Relaxed structures from a DFT study of Sc in place of Al paired with O in place of N at the 180° domain wall on (21-30) in wurtzite AlN

They can include metastable forms and reference structures, such as a clean host or a free molecule. Learned potentials proposed many of the starting structures, and made any amorphous part.

The defect with the wall at one place (Al107N107OSc, charge +1), relaxed in r2SCAN+rVV10:
216
Lattice="9.9454 0 0 0 8.2116 0 -0.0002 2.931 27.5021" pbc="T T T"
N 2.643 0.24 0.377
N 7.615 0.24 0.377
Al 4.557 0.251 0.379
Al 9.529 0.251 0.379
N 0.156 1.981 0.715
Al 2.071 1.969 0.715
N 5.128 1.981 0.715
Al 7.042 1.969 0.715
N 2.639 5.525 1.399
Al 4.559 5.527 1.402
N 7.612 5.526 1.399
Al 9.532 5.527 1.402
N 0.17 7.276 1.709
Al 2.055 7.27 1.697
N 5.142 7.276 1.709
Al 7.028 7.27 1.697
N 2.654 2.587 2.389
Al 4.543 2.586 2.378
N 7.626 2.588 2.388
Al 9.516 2.586 2.377
N 0.168 4.337 2.727
Al 2.059 4.343 2.716
N 5.14 4.338 2.728
Al 7.031 4.343 2.715
N 2.649 7.864 3.4
Al 4.545 7.865 3.397
N 7.622 7.864 3.399
Al 9.518 7.865 3.395
N 0.164 1.41 3.737
Al 2.061 1.409 3.733
N 5.136 1.411 3.739
Al 7.032 1.409 3.731
N 2.649 4.926 4.419
Al 4.545 4.927 4.412
N 7.622 4.926 4.418
Al 9.518 4.925 4.411
N 0.164 6.684 4.748
Al 2.062 6.686 4.74
Al 7.033 6.686 4.739
N 5.136 6.686 4.751
N 2.65 1.995 5.433
Al 4.546 1.996 5.421
N 7.622 1.996 5.43
Al 9.519 1.995 5.417
N 0.163 3.751 5.771
Al 2.06 3.753 5.761
N 5.135 3.754 5.772
Al 7.032 3.754 5.759
N 2.649 7.272 6.444
Al 4.546 7.272 6.433
N 7.621 7.273 6.443
Al 9.518 7.269 6.428
N 0.164 0.815 6.775
Al 2.061 0.818 6.771
N 5.134 0.82 6.782
Al 7.03 0.819 6.766
N 2.646 4.339 7.468
Al 4.545 4.34 7.454
N 7.621 4.339 7.464
Al 9.518 4.336 7.452
N 0.162 6.096 7.792
Al 2.058 6.099 7.781
N 5.134 6.1 7.798
Al 7.028 6.098 7.778
Al 9.518 1.405 8.442
N 2.644 1.403 8.479
Al 4.54 1.41 8.458
N 7.622 1.404 8.47
N 0.159 3.155 8.819
Al 2.056 3.161 8.803
N 5.13 3.164 8.819
Al 7.026 3.161 8.796
N 2.65 6.691 9.487
Al 4.54 6.685 9.479
N 7.622 6.69 9.487
Al 9.512 6.675 9.467
N 0.165 8.433 9.815
Al 2.063 8.442 9.827
N 5.132 8.444 9.822
Al 7.012 8.441 9.796
N 2.644 3.747 10.516
N 7.628 3.749 10.502
Al 9.511 3.745 10.5
Al 4.531 3.757 10.504
N 0.155 5.49 10.8
Al 2.084 5.503 10.797
N 5.114 5.504 10.818
Al 7.033 5.494 10.788
Al 9.471 9.093 11.402
N 2.646 9.038 11.516
Al 4.565 9.074 11.482
N 7.592 9.061 11.489
Al 2.075 2.561 11.848
N 5.118 2.59 11.847
Al 7.024 2.593 11.834
N 0.144 2.555 11.869
Al 0.251 6.06 12.545
N 2.146 6.133 12.597
Al 5.229 6.094 12.591
N 7.147 6.088 12.578
O 9.529 7.768 12.731
Al 2.816 7.832 12.94
Al 7.559 7.839 12.877
N 4.732 7.856 12.924
Al 0.256 3.234 13.634
N 2.17 3.192 13.621
Al 5.218 3.193 13.627
N 7.137 3.196 13.609
Al 2.749 4.94 13.937
N 4.633 4.943 13.934
Al 7.721 4.935 13.936
N 9.614 4.992 13.934
Sc 0.186 8.456 14.593
N 2.241 8.455 14.602
Al 5.263 8.461 14.627
N 7.215 8.456 14.6
Al 2.777 2.018 14.959
N 4.672 2.004 14.957
Al 7.7 2.054 14.97
N 9.577 2.142 14.988
N 2.167 5.524 15.633
Al 5.236 5.516 15.644
N 7.129 5.508 15.628
Al 0.273 5.5 15.679
Al 2.776 7.277 15.992
N 4.678 7.285 15.973
Al 7.702 7.253 16.018
N 9.585 7.21 16.073
N 2.168 2.585 16.648
Al 0.271 2.61 16.698
Al 5.234 2.591 16.676
N 7.124 2.588 16.665
Al 2.752 4.349 17.004
Al 7.721 4.347 17.009
N 9.62 4.349 17.02
N 4.646 4.351 16.99
Al 0.268 7.856 17.724
N 2.166 7.864 17.668
Al 5.235 7.869 17.691
N 7.127 7.869 17.682
Al 2.75 9.626 18.021
N 4.644 9.627 18.011
Al 7.722 9.626 18.024
N 9.623 9.622 18.013
Al 0.263 4.939 18.717
N 2.161 4.934 18.687
Al 5.235 4.935 18.698
N 7.132 4.937 18.688
Al 2.751 6.691 19.04
N 4.646 6.693 19.027
Al 7.722 6.693 19.047
N 9.619 6.691 19.058
Al 0.262 10.212 19.722
N 2.159 10.211 19.702
Al 5.235 10.213 19.715
N 7.133 10.212 19.705
Al 2.749 3.759 20.05
N 4.646 3.76 20.038
N 9.618 3.757 20.047
Al 7.721 3.76 20.052
Al 0.264 7.28 20.747
N 2.161 7.28 20.722
Al 5.234 7.279 20.73
N 7.13 7.28 20.725
Al 2.749 9.039 21.067
N 4.646 9.039 21.057
Al 7.721 9.039 21.069
N 9.618 9.039 21.063
Al 0.262 4.345 21.747
N 2.159 4.346 21.733
Al 5.234 4.345 21.741
N 7.131 4.346 21.734
Al 2.749 6.104 22.081
N 4.645 6.103 22.072
Al 7.72 6.104 22.082
N 9.617 6.102 22.082
Al 0.261 9.625 22.763
N 2.159 9.625 22.752
Al 5.233 9.624 22.759
N 7.132 9.625 22.753
Al 2.75 3.172 23.09
N 4.646 3.173 23.085
Al 7.722 3.173 23.09
N 9.618 3.172 23.09
Al 0.263 6.69 23.774
N 2.16 6.688 23.766
Al 5.235 6.69 23.768
N 7.132 6.689 23.767
Al 2.751 8.446 24.104
N 4.646 8.447 24.104
Al 7.723 8.446 24.105
N 9.619 8.447 24.107
Al 0.265 3.756 24.788
N 2.156 3.761 24.777
Al 5.237 3.756 24.785
N 7.128 3.761 24.778
Al 2.753 5.513 25.123
N 4.643 5.511 25.116
Al 7.726 5.513 25.124
N 9.615 5.511 25.119
Al 0.269 9.04 25.805
N 2.154 9.034 25.795
Al 5.241 9.04 25.803
N 7.127 9.035 25.795
Al 2.738 10.783 26.099
N 4.657 10.785 26.105
Al 7.71 10.783 26.1
N 9.63 10.785 26.107
Al 0.254 6.13 26.788
N 2.169 6.118 26.79
Al 5.226 6.13 26.786
N 7.141 6.118 26.79
Al 2.741 7.848 27.122
Al 7.713 7.848 27.122
N 4.654 7.86 27.128
N 9.627 7.859 27.129

The defect with the wall at one place (Al107N107OSc, charge +1), relaxed in r2SCAN+rVV10:
216
Lattice="9.9454 0 0 0 8.2116 0 -0.0002 2.931 27.5021" pbc="T T T"
N 2.644 0.241 0.377
N 7.616 0.241 0.378
Al 4.557 0.251 0.379
Al 9.53 0.251 0.379
N 0.158 1.981 0.715
Al 2.072 1.97 0.715
N 5.129 1.981 0.715
Al 7.043 1.97 0.716
N 2.642 5.526 1.398
Al 4.561 5.528 1.402
N 7.615 5.527 1.399
Al 9.534 5.528 1.401
N 0.173 7.276 1.708
Al 2.058 7.271 1.697
N 5.145 7.276 1.71
Al 7.03 7.271 1.698
N 2.658 2.588 2.388
Al 4.547 2.586 2.379
N 7.63 2.588 2.389
Al 9.519 2.586 2.377
N 0.172 4.338 2.725
Al 2.063 4.343 2.715
N 5.145 4.338 2.727
Al 7.035 4.343 2.716
N 2.655 7.864 3.399
Al 4.55 7.866 3.398
N 7.627 7.864 3.4
Al 9.523 7.865 3.394
N 0.169 1.41 3.734
Al 2.067 1.409 3.731
N 5.142 1.411 3.74
Al 7.038 1.409 3.733
N 2.657 4.927 4.417
Al 4.552 4.927 4.412
N 7.629 4.927 4.418
Al 9.525 4.926 4.409
N 0.171 6.685 4.746
Al 2.069 6.687 4.74
Al 7.041 6.687 4.742
N 5.143 6.687 4.753
N 2.659 1.996 5.43
Al 4.555 1.996 5.423
N 7.63 1.996 5.432
Al 9.527 1.995 5.414
N 0.172 3.751 5.766
Al 2.069 3.753 5.757
N 5.144 3.754 5.771
Al 7.041 3.754 5.759
N 2.659 7.273 6.443
Al 4.556 7.274 6.436
N 7.631 7.274 6.445
Al 9.528 7.271 6.425
N 0.174 0.817 6.77
Al 2.072 0.82 6.767
N 5.145 0.821 6.787
Al 7.04 0.82 6.771
Al 9.528 4.336 7.444
N 2.659 4.339 7.461
Al 4.556 4.34 7.452
N 7.632 4.34 7.463
N 0.175 6.094 7.785
Al 2.072 6.097 7.781
N 5.145 6.1 7.801
Al 7.04 6.098 7.783
Al 9.527 1.407 8.438
N 2.662 1.407 8.473
Al 4.559 1.41 8.467
N 7.631 1.407 8.479
N 0.173 3.158 8.809
Al 2.071 3.164 8.798
N 5.145 3.169 8.819
Al 7.039 3.168 8.801
N 2.66 6.683 9.488
Al 4.558 6.686 9.481
N 7.631 6.684 9.489
Al 9.525 6.678 9.451
N 0.177 8.437 9.796
Al 2.077 8.44 9.799
N 5.143 8.445 9.84
Al 7.035 8.44 9.81
Al 9.525 3.738 10.487
N 2.661 3.752 10.505
Al 4.554 3.751 10.504
N 7.636 3.757 10.509
N 0.183 5.492 10.809
Al 2.076 5.504 10.826
Al 7.033 5.513 10.833
N 5.145 5.512 10.854
Al 9.514 9.073 11.417
N 2.656 9.036 11.514
Al 4.552 9.047 11.522
N 7.652 9.032 11.529
Al 2.087 2.578 11.834
N 5.129 2.573 11.843
Al 7.047 2.582 11.834
N 0.158 2.56 11.855
Al 9.529 6.068 12.441
N 2.63 6.111 12.516
Al 4.559 6.121 12.52
N 7.644 6.142 12.505
O 0.216 7.797 12.63
Al 2.169 7.85 12.839
Al 7.025 7.854 12.838
N 5.129 7.865 12.875
Al 0.265 3.241 13.623
N 2.171 3.18 13.613
Al 5.219 3.193 13.619
N 7.133 3.206 13.606
N 9.648 4.99 13.947
Al 2.74 4.909 13.971
N 4.649 4.924 13.957
Al 7.713 4.934 13.966
N 2.148 8.446 14.591
Sc 0.028 8.451 14.61
N 7.255 8.461 14.623
Al 5.248 8.466 14.659
Al 2.745 1.99 14.946
N 4.649 1.996 14.951
Al 7.689 2.068 14.973
N 9.565 2.167 14.987
N 2.154 5.522 15.638
Al 5.223 5.517 15.64
N 7.113 5.513 15.635
Al 0.266 5.496 15.681
Al 7.684 7.25 16.037
Al 2.737 7.284 15.969
N 4.646 7.286 15.968
N 9.562 7.189 16.103
N 2.158 2.582 16.641
Al 0.262 2.611 16.697
Al 5.214 2.594 16.673
N 7.105 2.594 16.666
Al 2.742 4.346 17.007
Al 7.71 4.347 17.017
N 9.607 4.347 17.026
N 4.634 4.353 16.992
Al 0.258 7.854 17.734
N 2.154 7.863 17.663
Al 5.212 7.869 17.693
N 7.103 7.87 17.691
Al 2.735 9.625 18.018
N 4.629 9.628 18.01
Al 7.705 9.627 18.024
N 9.608 9.621 18.01
Al 0.251 4.939 18.72
N 2.148 4.932 18.687
Al 5.223 4.935 18.699
N 7.12 4.939 18.692
Al 2.738 6.691 19.037
N 4.631 6.692 19.029
Al 7.709 6.695 19.053
N 9.606 6.691 19.067
Al 0.249 10.212 19.721
N 2.147 10.211 19.701
Al 5.224 10.213 19.715
N 7.122 10.213 19.706
N 4.635 3.76 20.04
N 9.607 3.757 20.05
Al 2.738 3.758 20.05
Al 7.71 3.76 20.054
N 2.151 7.28 20.721
Al 5.223 7.28 20.732
N 7.119 7.281 20.73
Al 0.255 7.28 20.752
Al 2.739 9.039 21.065
N 4.636 9.04 21.057
Al 7.711 9.039 21.07
N 9.608 9.04 21.064
Al 0.253 4.345 21.748
N 2.151 4.346 21.733
Al 5.226 4.346 21.742
N 7.123 4.347 21.736
Al 2.741 6.104 22.08
N 4.637 6.103 22.073
Al 7.712 6.104 22.085
N 9.61 6.101 22.085
Al 0.254 9.626 22.763
N 2.153 9.625 22.752
Al 5.226 9.625 22.759
N 7.125 9.626 22.755
Al 2.744 3.173 23.09
N 4.639 3.173 23.087
Al 7.716 3.173 23.092
N 9.611 3.172 23.091
Al 0.258 6.69 23.776
N 2.155 6.689 23.767
Al 5.23 6.691 23.769
N 7.126 6.689 23.77
Al 2.746 8.446 24.104
N 4.642 8.448 24.104
Al 7.718 8.446 24.106
N 9.614 8.447 24.107
Al 0.261 3.757 24.789
N 2.152 3.762 24.778
Al 5.234 3.756 24.786
N 7.124 3.762 24.779
Al 2.751 5.514 25.123
N 4.64 5.512 25.117
Al 7.722 5.514 25.125
N 9.612 5.511 25.121
Al 0.266 9.041 25.805
N 2.152 9.035 25.795
Al 5.239 9.041 25.803
N 7.124 9.036 25.796
Al 2.736 10.784 26.1
N 4.656 10.785 26.106
Al 7.708 10.784 26.101
N 9.628 10.785 26.107
Al 0.254 6.13 26.788
N 2.168 6.119 26.79
Al 5.226 6.13 26.787
N 7.14 6.119 26.792
Al 2.741 7.849 27.122
Al 7.712 7.849 27.123
N 4.654 7.86 27.128
N 9.627 7.859 27.128

The defect with the wall at one place (Al107N107OSc, charge +1), relaxed in r2SCAN+rVV10:
216
Lattice="9.9454 0 0 0 8.2116 0 -0.0002 2.931 27.5021" pbc="T T T"
N 2.648 0.24 0.378
N 7.62 0.241 0.379
Al 4.561 0.251 0.381
Al 9.534 0.251 0.381
N 0.162 1.981 0.716
Al 2.076 1.97 0.716
N 5.133 1.981 0.716
Al 7.047 1.97 0.717
N 2.646 5.527 1.4
Al 4.565 5.528 1.403
N 7.618 5.527 1.401
Al 9.538 5.528 1.403
N 0.177 7.276 1.71
Al 2.062 7.271 1.698
N 5.149 7.277 1.711
Al 7.034 7.271 1.699
N 2.661 2.589 2.389
Al 4.55 2.587 2.38
N 7.633 2.589 2.39
Al 9.523 2.587 2.377
N 0.176 4.338 2.727
Al 2.066 4.344 2.716
N 5.148 4.339 2.729
Al 7.038 4.344 2.717
N 2.658 7.865 3.4
Al 4.554 7.866 3.399
N 7.63 7.865 3.401
Al 9.526 7.866 3.396
N 0.173 1.411 3.735
Al 2.07 1.41 3.732
N 5.145 1.412 3.74
Al 7.042 1.41 3.733
N 2.66 4.928 4.418
Al 4.555 4.928 4.413
N 7.632 4.928 4.419
Al 9.528 4.927 4.41
N 0.174 6.685 4.748
Al 2.072 6.687 4.741
Al 7.044 6.688 4.743
N 5.146 6.688 4.754
N 2.662 1.997 5.43
Al 4.558 1.997 5.423
N 7.633 1.997 5.433
Al 9.53 1.996 5.414
N 0.175 3.752 5.768
Al 2.072 3.754 5.759
N 5.147 3.755 5.773
Al 7.044 3.755 5.76
N 2.662 7.274 6.445
Al 4.559 7.274 6.436
N 7.634 7.274 6.446
Al 9.531 7.272 6.427
N 0.177 0.818 6.77
Al 2.075 0.821 6.766
N 5.148 0.822 6.785
Al 7.043 0.821 6.77
Al 9.531 4.338 7.446
N 2.661 4.34 7.464
Al 4.558 4.342 7.454
N 7.634 4.341 7.464
N 0.177 6.096 7.788
Al 2.075 6.099 7.782
N 5.147 6.102 7.803
Al 7.043 6.1 7.785
Al 9.529 1.408 8.436
N 2.665 1.409 8.47
Al 4.561 1.411 8.464
N 7.633 1.409 8.476
N 0.176 3.158 8.811
Al 2.075 3.164 8.802
N 5.147 3.169 8.82
Al 7.042 3.169 8.803
N 2.662 6.687 9.491
Al 4.561 6.688 9.484
N 7.634 6.688 9.493
Al 9.529 6.68 9.457
N 0.18 8.443 9.796
Al 2.08 8.446 9.8
Al 7.039 8.445 9.81
N 5.147 8.45 9.837
N 2.656 3.747 10.51
Al 9.528 3.741 10.483
Al 4.556 3.755 10.501
N 7.634 3.753 10.509
N 0.178 5.497 10.818
Al 2.079 5.505 10.822
Al 7.036 5.512 10.828
N 5.144 5.516 10.854
Al 9.519 9.069 11.419
N 2.655 9.043 11.511
Al 4.556 9.044 11.517
N 7.653 9.036 11.527
N 0.17 2.566 11.886
Al 2.072 2.589 11.872
N 5.144 2.58 11.866
Al 7.031 2.591 11.861
Al 9.514 6.047 12.472
N 2.657 6.098 12.532
Al 4.551 6.102 12.545
N 7.651 6.125 12.535
O 0.217 7.79 12.624
Al 2.182 7.851 12.831
Al 7.027 7.858 12.832
N 5.126 7.863 12.868
N 2.643 3.189 13.545
Al 4.562 3.2 13.541
N 7.599 3.217 13.524
Al 9.51 3.26 13.54
Al 2.084 4.927 13.887
N 5.122 4.939 13.88
Al 7.031 4.943 13.881
N 0.162 4.997 13.87
N 2.157 8.438 14.585
Sc 0.046 8.452 14.603
N 7.25 8.456 14.618
Al 5.254 8.467 14.653
Al 2.736 1.968 14.979
N 4.671 1.981 14.974
Al 7.678 2.046 14.998
N 9.591 2.143 15.015
Al 0.257 5.5 15.711
N 2.174 5.521 15.661
Al 5.21 5.524 15.676
N 7.128 5.515 15.662
Al 7.693 7.243 16.031
Al 2.747 7.275 15.967
N 4.649 7.289 15.967
N 9.567 7.193 16.1
N 2.161 2.582 16.65
Al 0.271 2.608 16.702
Al 5.222 2.591 16.671
N 7.108 2.597 16.672
Al 2.749 4.344 17.005
N 4.634 4.346 16.997
Al 7.719 4.349 17.014
N 9.611 4.341 17.032
Al 0.263 7.856 17.734
N 2.16 7.863 17.661
Al 5.219 7.872 17.694
N 7.11 7.871 17.688
Al 2.743 9.622 18.025
N 4.636 9.629 18.014
Al 7.713 9.626 18.029
N 9.614 9.62 18.018
Al 0.258 4.938 18.725
N 2.154 4.93 18.689
Al 5.23 4.933 18.704
N 7.126 4.936 18.694
Al 2.743 6.689 19.036
N 4.638 6.691 19.027
Al 7.714 6.694 19.051
N 9.612 6.69 19.066
Al 0.255 10.211 19.726
N 2.152 10.21 19.705
Al 5.23 10.212 19.717
N 7.128 10.213 19.709
N 4.641 3.759 20.043
Al 2.744 3.758 20.053
Al 7.716 3.76 20.057
N 9.612 3.756 20.054
N 2.157 7.279 20.721
Al 5.228 7.279 20.732
N 7.124 7.28 20.729
Al 0.26 7.279 20.752
Al 2.745 9.038 21.068
N 4.641 9.038 21.06
Al 7.716 9.038 21.072
N 9.614 9.038 21.068
N 2.156 4.345 21.736
Al 5.231 4.345 21.744
N 7.128 4.346 21.739
Al 0.259 4.344 21.752
Al 2.746 6.103 22.081
N 4.642 6.103 22.074
Al 7.718 6.104 22.086
N 9.615 6.101 22.086
Al 0.259 9.625 22.766
N 2.158 9.624 22.754
Al 5.231 9.624 22.761
N 7.129 9.625 22.757
Al 2.749 3.172 23.092
N 4.644 3.172 23.089
Al 7.721 3.172 23.094
N 9.616 3.171 23.094
Al 0.262 6.69 23.777
N 2.159 6.688 23.768
Al 5.234 6.69 23.77
N 7.131 6.689 23.771
Al 2.751 8.445 24.106
N 4.646 8.447 24.106
Al 7.723 8.446 24.107
N 9.619 8.447 24.11
Al 0.266 3.756 24.791
N 2.157 3.761 24.78
Al 5.238 3.756 24.788
N 7.129 3.762 24.781
Al 2.755 5.514 25.125
N 4.644 5.511 25.118
Al 7.727 5.514 25.127
N 9.616 5.511 25.122
Al 0.271 9.041 25.807
N 2.156 9.035 25.797
Al 5.243 9.04 25.805
N 7.129 9.035 25.798
Al 2.741 10.783 26.102
N 4.66 10.785 26.107
Al 7.713 10.784 26.102
N 9.632 10.785 26.109
Al 0.258 6.13 26.79
N 2.172 6.119 26.791
Al 5.23 6.13 26.788
N 7.144 6.119 26.793
Al 2.745 7.849 27.124
Al 7.717 7.849 27.124
N 4.658 7.859 27.129
N 9.631 7.859 27.13

The defect with the wall at one place (Al107N107OSc, charge +1), relaxed in r2SCAN+rVV10:
216
Lattice="9.9454 0 0 0 8.2116 0 -0.0002 2.931 27.5021" pbc="T T T"
N 2.647 0.241 0.378
N 7.619 0.241 0.378
Al 4.561 0.251 0.38
Al 9.533 0.251 0.38
N 0.161 1.981 0.716
Al 2.075 1.97 0.716
N 5.133 1.982 0.716
Al 7.047 1.97 0.717
N 2.645 5.527 1.4
Al 4.564 5.529 1.403
N 7.617 5.527 1.4
Al 9.536 5.528 1.403
N 0.175 7.277 1.709
Al 2.061 7.271 1.698
N 5.148 7.277 1.711
Al 7.033 7.272 1.699
N 2.659 2.59 2.388
Al 4.549 2.587 2.379
N 7.631 2.589 2.39
Al 9.521 2.587 2.377
N 0.173 4.339 2.727
Al 2.064 4.344 2.715
N 5.146 4.339 2.728
Al 7.037 4.344 2.717
N 2.656 7.866 3.399
Al 4.551 7.867 3.397
N 7.628 7.866 3.401
Al 9.524 7.867 3.395
N 0.17 1.412 3.736
Al 2.067 1.411 3.731
N 5.143 1.413 3.74
Al 7.039 1.411 3.734
N 2.657 4.929 4.418
Al 4.552 4.929 4.413
N 7.629 4.929 4.42
Al 9.525 4.928 4.41
N 0.171 6.687 4.747
Al 2.069 6.689 4.74
Al 7.04 6.689 4.742
N 5.143 6.689 4.752
N 2.658 1.999 5.428
Al 4.554 1.998 5.421
N 7.629 1.998 5.433
Al 9.526 1.998 5.415
N 0.171 3.753 5.769
Al 2.068 3.756 5.758
N 5.143 3.756 5.772
Al 7.04 3.756 5.761
N 2.657 7.276 6.442
Al 4.554 7.276 6.434
N 7.629 7.276 6.446
Al 9.526 7.274 6.426
N 0.171 0.82 6.772
Al 2.069 0.823 6.764
N 5.143 0.823 6.784
Al 7.038 0.822 6.772
Al 9.525 4.34 7.446
N 2.656 4.342 7.462
Al 4.553 4.343 7.452
N 7.629 4.341 7.466
N 0.171 6.098 7.787
Al 2.069 6.101 7.779
N 5.141 6.103 7.8
Al 7.037 6.101 7.784
Al 9.522 1.411 8.439
N 2.659 1.412 8.466
Al 4.556 1.413 8.461
N 7.627 1.409 8.48
N 0.169 3.161 8.813
Al 2.069 3.167 8.798
N 5.141 3.17 8.819
Al 7.037 3.169 8.806
N 2.654 6.691 9.486
Al 4.553 6.69 9.479
N 7.627 6.688 9.49
Al 9.521 6.682 9.455
N 0.17 8.444 9.8
Al 2.071 8.45 9.794
Al 7.034 8.444 9.817
N 5.141 8.45 9.832
Al 9.522 3.744 10.488
N 2.652 3.752 10.506
Al 4.554 3.756 10.5
N 7.628 3.755 10.516
N 0.17 5.504 10.817
Al 2.07 5.507 10.815
N 5.138 5.519 10.846
Al 7.03 5.518 10.829
Al 9.505 9.073 11.422
N 2.649 9.048 11.501
N 7.634 9.024 11.538
Al 4.554 9.051 11.504
N 0.161 2.57 11.886
Al 2.067 2.594 11.859
N 5.14 2.586 11.867
Al 7.033 2.587 11.866
Al 9.5 6.047 12.471
N 2.651 6.098 12.523
Al 4.549 6.092 12.536
N 7.633 6.128 12.535
O 0.246 7.796 12.644
Al 2.159 7.85 12.812
N 5.096 7.868 12.883
Al 6.996 7.867 12.896
N 2.663 3.191 13.549
Al 4.55 3.187 13.564
N 7.619 3.181 13.564
Al 9.501 3.233 13.574
Al 2.076 4.936 13.874
N 5.124 4.935 13.873
Al 7.039 4.934 13.878
N 0.148 4.996 13.862
N 2.497 8.456 14.546
Al 4.52 8.481 14.564
N 7.6 8.451 14.562
Sc 9.706 8.465 14.569
N 5.095 1.995 14.9
Al 7.032 1.984 14.904
Al 2.097 2.058 14.92
N 0.191 2.166 14.935
Al 0.253 5.491 15.702
N 2.162 5.503 15.657
Al 5.217 5.539 15.664
N 7.133 5.519 15.654
Al 2.708 7.238 16.023
Al 7.706 7.242 16.023
N 4.614 7.276 15.982
N 9.614 7.189 16.11
Al 0.278 2.621 16.744
N 2.2 2.594 16.703
Al 5.215 2.599 16.698
N 7.133 2.59 16.671
Al 2.766 4.345 17.013
Al 7.718 4.337 16.999
N 9.605 4.34 17.029
N 4.646 4.356 16.991
Al 0.266 7.856 17.742
N 2.154 7.867 17.686
Al 5.228 7.869 17.675
N 7.118 7.868 17.674
Al 2.76 9.62 18.035
N 4.645 9.621 18.015
Al 7.718 9.626 18.013
N 9.615 9.617 18.02
Al 0.259 4.942 18.724
N 2.158 4.936 18.692
Al 5.239 4.937 18.702
N 7.132 4.933 18.687
N 4.646 6.695 19.024
Al 7.715 6.691 19.045
Al 2.751 6.689 19.05
N 9.612 6.69 19.07
Al 0.261 10.209 19.731
N 2.158 10.208 19.712
Al 5.239 10.21 19.719
N 7.135 10.209 19.703
N 4.646 3.758 20.038
Al 7.72 3.758 20.05
Al 2.748 3.758 20.053
N 9.618 3.755 20.051
N 2.16 7.279 20.729
Al 5.234 7.279 20.73
N 7.128 7.279 20.725
Al 0.263 7.278 20.755
Al 2.749 9.038 21.074
N 4.646 9.038 21.06
Al 7.72 9.037 21.069
N 9.617 9.037 21.07
N 2.16 4.345 21.737
Al 5.235 4.344 21.741
N 7.132 4.344 21.734
Al 0.262 4.343 21.751
Al 2.75 6.102 22.085
N 4.646 6.102 22.072
Al 7.72 6.102 22.083
N 9.617 6.099 22.087
Al 0.262 9.624 22.767
N 2.16 9.624 22.758
Al 5.235 9.623 22.761
N 7.133 9.624 22.755
Al 2.751 3.172 23.093
N 4.647 3.172 23.087
Al 7.723 3.172 23.091
N 9.619 3.171 23.093
Al 0.264 6.689 23.778
N 2.162 6.688 23.77
Al 5.237 6.689 23.769
N 7.133 6.688 23.768
Al 2.753 8.445 24.108
N 4.648 8.446 24.106
Al 7.725 8.445 24.106
N 9.621 8.446 24.11
Al 0.267 3.756 24.791
N 2.158 3.761 24.78
Al 5.24 3.756 24.787
N 7.13 3.761 24.779
Al 2.756 5.513 25.126
N 4.646 5.511 25.117
Al 7.728 5.513 25.125
N 9.617 5.51 25.122
Al 0.271 9.04 25.807
N 2.157 9.035 25.798
Al 5.244 9.04 25.805
N 7.129 9.035 25.797
Al 2.741 10.783 26.101
N 4.661 10.785 26.107
Al 7.713 10.783 26.101
N 9.633 10.785 26.109
Al 0.258 6.13 26.79
N 2.172 6.119 26.792
Al 5.23 6.13 26.787
N 7.145 6.119 26.792
Al 2.745 7.849 27.124
Al 7.716 7.849 27.124
N 4.658 7.86 27.129
N 9.63 7.859 27.13
